Relaxed structures from a DFT study of these cases:
- a single Cu adatom on Co(0001)
- a 2-atom Cu cluster on Co(0001)
- a 3-atom Cu cluster on Co(0001)
- a 4-atom Cu cluster on Co(0001)
- a 5-atom Cu cluster on Co(0001)
- a 6-atom Cu cluster on Co(0001)

They can include metastable forms and reference structures, such as a clean host or a free molecule. Learned potentials proposed many of the starting structures, and made any amorphous part.

A slab (Co64Cu6, net moment 116.3 μB), relaxed in r2SCAN+rVV10 with the first 32 atoms held:
70
Lattice="9.8556 0 0 4.9278 8.5352 0 0 0 24.5" pbc="T T F"
Co 0 0 2
Co 2.464 0 2
Co 4.928 0 2
Co 7.392 0 2
Co 1.232 2.134 2
Co 3.695 2.134 2
Co 6.16 2.134 2
Co 8.623 2.134 2
Co 2.464 4.268 2
Co 4.928 4.268 2
Co 7.392 4.268 2
Co 9.855 4.268 2
Co 3.695 6.402 2
Co 6.16 6.402 2
Co 8.623 6.402 2
Co 11.087 6.402 2
Co 2.464 1.422 4.003
Co 4.928 1.422 4.003
Co 7.392 1.422 4.003
Co 9.855 1.422 4.003
Co 3.695 3.556 4.003
Co 6.16 3.556 4.003
Co 8.623 3.556 4.003
Co 11.087 3.556 4.003
Co 4.928 5.691 4.003
Co 7.392 5.691 4.003
Co 9.855 5.691 4.003
Co 12.32 5.691 4.003
Co 6.16 7.824 4.003
Co 8.623 7.824 4.003
Co 11.087 7.824 4.003
Co 13.552 7.824 4.003
Co 0.008 0.003 6.077
Co 2.457 0.003 6.077
Co 4.927 0.001 6.07
Co 7.394 0.001 6.07
Co 1.233 2.134 6.079
Co 3.69 2.139 6.077
Co 6.16 2.135 6.061
Co 8.63 2.139 6.077
Co 2.466 4.26 6.077
Co 4.923 4.265 6.063
Co 7.398 4.265 6.063
Co 9.855 4.26 6.077
Co 3.697 6.401 6.061
Co 6.16 6.409 6.063
Co 8.624 6.401 6.061
Co 11.088 6.4 6.07
Co 2.465 1.423 8.014
Co 4.9 1.438 8.002
Co 7.42 1.438 8.002
Co 9.856 1.423 8.014
Co 3.713 3.566 8.034
Co 6.16 3.583 7.991
Co 8.608 3.566 8.034
Co 11.088 3.557 8.014
Co 4.951 5.678 7.991
Co 7.37 5.678 7.991
Co 9.857 5.659 8.003
Co 12.319 5.659 8.003
Co 6.16 7.805 8.034
Co 8.597 7.841 8.002
Co 11.088 7.824 8.013
Co 13.579 7.841 8.002
Cu 6.161 2.128 9.933
Cu 8.629 6.405 9.933
Cu 13.547 6.405 9.933
Cu 4.928 0.001 10.021
Cu 7.393 0.001 10.021
Cu 11.088 6.401 10.022

A slab (Co64Cu6, net moment 116.9 μB), relaxed in r2SCAN+rVV10 with the first 32 atoms held:
70
Lattice="9.8556 0 0 4.9278 8.5352 0 0 0 24.5" pbc="T T F"
Co 0 0 2
Co 2.464 0 2
Co 4.928 0 2
Co 7.392 0 2
Co 1.232 2.134 2
Co 3.695 2.134 2
Co 6.16 2.134 2
Co 8.623 2.134 2
Co 2.464 4.268 2
Co 4.928 4.268 2
Co 7.392 4.268 2
Co 9.855 4.268 2
Co 3.695 6.402 2
Co 6.16 6.402 2
Co 8.623 6.402 2
Co 11.087 6.402 2
Co 2.464 1.422 4.003
Co 4.928 1.422 4.003
Co 7.392 1.422 4.003
Co 9.855 1.422 4.003
Co 3.695 3.556 4.003
Co 6.16 3.556 4.003
Co 8.623 3.556 4.003
Co 11.087 3.556 4.003
Co 4.928 5.691 4.003
Co 7.392 5.691 4.003
Co 9.855 5.691 4.003
Co 12.32 5.691 4.003
Co 6.16 7.824 4.003
Co 8.623 7.824 4.003
Co 11.087 7.824 4.003
Co 13.552 7.824 4.003
Co 1.248 2.131 6.039
Co 6.143 2.131 6.038
Co 8.624 6.425 6.02
Co 2.457 0.001 6.087
Co 4.935 0.001 6.086
Co 3.696 2.135 6.087
Co 8.624 2.17 6.069
Co 2.469 4.274 6.069
Co 4.922 4.274 6.069
Co 7.41 4.262 6.088
Co 9.838 4.262 6.089
Co 3.696 6.38 6.106
Co 6.147 6.404 6.076
Co 11.1 6.404 6.076
Co 4.923 8.516 6.053
Co 12.324 8.516 6.053
Co 7.391 1.387 7.918
Co 9.855 1.386 7.918
Co 7.418 5.743 7.947
Co 9.83 5.743 7.947
Co 2.471 1.423 8.044
Co 4.921 1.423 8.043
Co 6.128 3.546 7.967
Co 11.119 3.546 7.967
Co 3.696 3.551 8.025
Co 8.623 7.842 7.992
Co 13.551 7.782 8.022
Co 4.952 5.677 8.062
Co 12.295 5.678 8.062
Co 6.152 7.836 8.059
Co 11.095 7.836 8.059
Co 8.623 3.578 8.284
Cu 8.623 0.838 9.926
Cu 6.49 2.175 9.951
Cu 10.755 2.175 9.951
Cu 6.841 4.62 9.954
Cu 10.405 4.619 9.955
Cu 8.623 3.139 10.64
